Relaxed structures: I4/mmm In(101) on P3121 Se(10-10)

9 cells of In(101) on 4 of Se(10-10), with [1-1-1] along [2-42-3]; the film is strained by +1.0% and +0.1% in the plane and −0.8% along its normal. The learned potential PET-MAD placed the film on the substrate, for up to three pairs of terminations. DFT then relaxed up to 6 Å on each side of the interface, with the rest of the substrate held and the rest of the film rigid, and the same atoms of each slab alone.

The interface (In45Se72), relaxed in r2SCAN+rVV10:
117
Lattice="8.6239 5.0312 0 -8.6239 5.0312 0 0 0 48" pbc="T T F"
Se -6.022 4.926 6.881
Se -1.71 4.926 6.881
Se 2.602 4.926 6.881
Se 6.913 4.926 6.881
Se 1.185 1.598 7.66
Se -3.128 6.629 7.66
Se 1.185 6.629 7.66
Se 5.496 6.629 7.66
Se -1.692 3.26 8.576
Se 2.619 3.26 8.576
Se -1.692 8.291 8.576
Se 2.619 8.291 8.576
Se -8.168 5.018 10.76
Se -3.856 5.018 10.76
Se 0.455 5.018 10.76
Se 4.768 5.018 10.76
Se -0.982 1.677 11.605
Se -5.294 6.708 11.605
Se -0.982 6.708 11.605
Se 3.33 6.708 11.605
Se -3.821 3.354 12.456
Se 0.491 3.354 12.456
Se 4.803 3.354 12.456
Se 0.491 8.385 12.456
Se -5.977 5.031 14.489
Se -1.665 5.031 14.489
Se 2.647 5.031 14.489
Se 6.959 5.031 14.489
Se 1.174 1.677 15.339
Se -3.138 6.708 15.339
Se 1.174 6.708 15.339
Se 5.486 6.708 15.339
Se -1.665 3.354 16.19
Se 2.647 3.354 16.19
Se -1.665 8.385 16.19
Se 2.647 8.385 16.19
Se -8.133 5.031 18.223
Se -3.821 5.031 18.223
Se 0.491 5.031 18.223
Se 4.803 5.031 18.223
Se -0.982 1.677 19.074
Se -5.294 6.708 19.074
Se -0.982 6.708 19.074
Se 3.33 6.708 19.074
Se -3.821 3.354 19.924
Se 0.491 3.354 19.924
Se 4.803 3.354 19.924
Se 0.491 8.385 19.924
Se -5.977 5.031 21.957
Se -1.665 5.031 21.957
Se 2.647 5.031 21.957
Se 6.959 5.031 21.957
Se 1.14 6.641 22.686
Se 1.159 1.657 22.784
Se -3.157 6.683 22.794
Se 5.507 6.708 22.836
Se -1.714 8.377 23.634
Se 2.601 3.325 23.663
Se -1.627 3.36 23.652
Se 2.623 8.473 23.741
Se -4.332 4.507 25.555
Se 0.637 4.784 25.931
Se 4.297 5.288 25.917
Se -0.343 9.653 26.246
Se 2.378 6.451 26.315
Se -5.083 6.497 26.387
Se -0.845 1.836 26.463
Se -1.118 5.848 27.037
Se 4.947 4.271 28.102
Se 0.88 9.088 28.262
In -2.324 1.474 28.591
Se -4.25 3.263 28.906
In -5.764 5.906 28.85
Se 1.295 3.201 29.285
In -0.056 5.695 29.46
In -0.891 9.205 30.31
In 3.373 4.449 30.483
In 2.335 7.268 30.509
In -3.183 7.318 30.605
In -2.557 4.384 30.687
In -0.568 2.15 30.927
In -6.043 4.986 31.714
In 5.48 4.347 33.123
In -0.432 7.325 33.061
In -3.288 2.513 33.191
In 2.538 2.719 33.207
In -0.379 4.176 33.238
In -0.047 0.341 33.251
In 2.501 5.976 33.277
In -3.432 5.735 33.357
In 1.411 0.841 35.823
In -1.463 2.518 35.823
In 4.286 2.518 35.823
In -4.338 4.195 35.823
In 1.411 4.195 35.823
In 7.161 4.195 35.823
In -1.463 5.872 35.823
In 4.286 5.872 35.823
In 1.411 7.549 35.823
In 0.467 2.53 38.425
In -2.408 4.207 38.425
In 3.342 4.207 38.425
In -5.282 5.884 38.425
In 0.467 5.885 38.425
In 6.216 5.885 38.425
In -2.408 7.562 38.425
In 3.342 7.562 38.425
In 0.467 9.239 38.425
In -0.476 0.878 41.117
In -3.351 2.555 41.117
In 2.398 2.555 41.117
In -6.225 4.232 41.117
In -0.476 4.232 41.117
In 5.273 4.232 41.117
In -3.351 5.909 41.117
In 2.398 5.909 41.117
In -0.476 7.586 41.117

The strained slab of I4/mmm In(101) alone (In45), relaxed in r2SCAN+rVV10:
45
Lattice="8.6239 5.0312 0 -8.6239 5.0312 0 0 0 24" pbc="T T F"
In 0.38 2.431 6.72
In -2.501 4.105 6.714
In 3.246 4.112 6.715
In -5.372 5.784 6.715
In 0.366 5.786 6.713
In 6.12 5.789 6.714
In -2.505 7.464 6.715
In 3.241 7.464 6.715
In 0.369 9.142 6.713
In -0.277 0.762 9.397
In -3.151 2.44 9.396
In 2.6 2.44 9.397
In -6.027 4.118 9.396
In -0.276 4.118 9.397
In 5.472 4.118 9.396
In -3.151 5.793 9.395
In 2.597 5.795 9.396
In -0.277 7.472 9.395
In -1.36 2.461 11.989
In -4.235 4.138 11.989
In 1.515 4.138 11.989
In -7.109 5.815 11.989
In -1.36 5.815 11.989
In 4.389 5.815 11.989
In -4.235 7.492 11.989
In 1.515 7.492 11.989
In -1.36 9.169 11.989
In 0.57 2.473 14.591
In -2.304 4.15 14.591
In 3.445 4.15 14.591
In -5.179 5.827 14.591
In 0.57 5.827 14.591
In 6.32 5.827 14.591
In -2.304 7.504 14.591
In 3.445 7.504 14.591
In 0.57 9.181 14.591
In -0.373 0.821 17.283
In -3.247 2.498 17.283
In 2.502 2.498 17.283
In -6.122 4.175 17.283
In -0.373 4.175 17.283
In 5.376 4.175 17.283
In -3.248 5.852 17.283
In 2.502 5.852 17.283
In -0.373 7.529 17.283
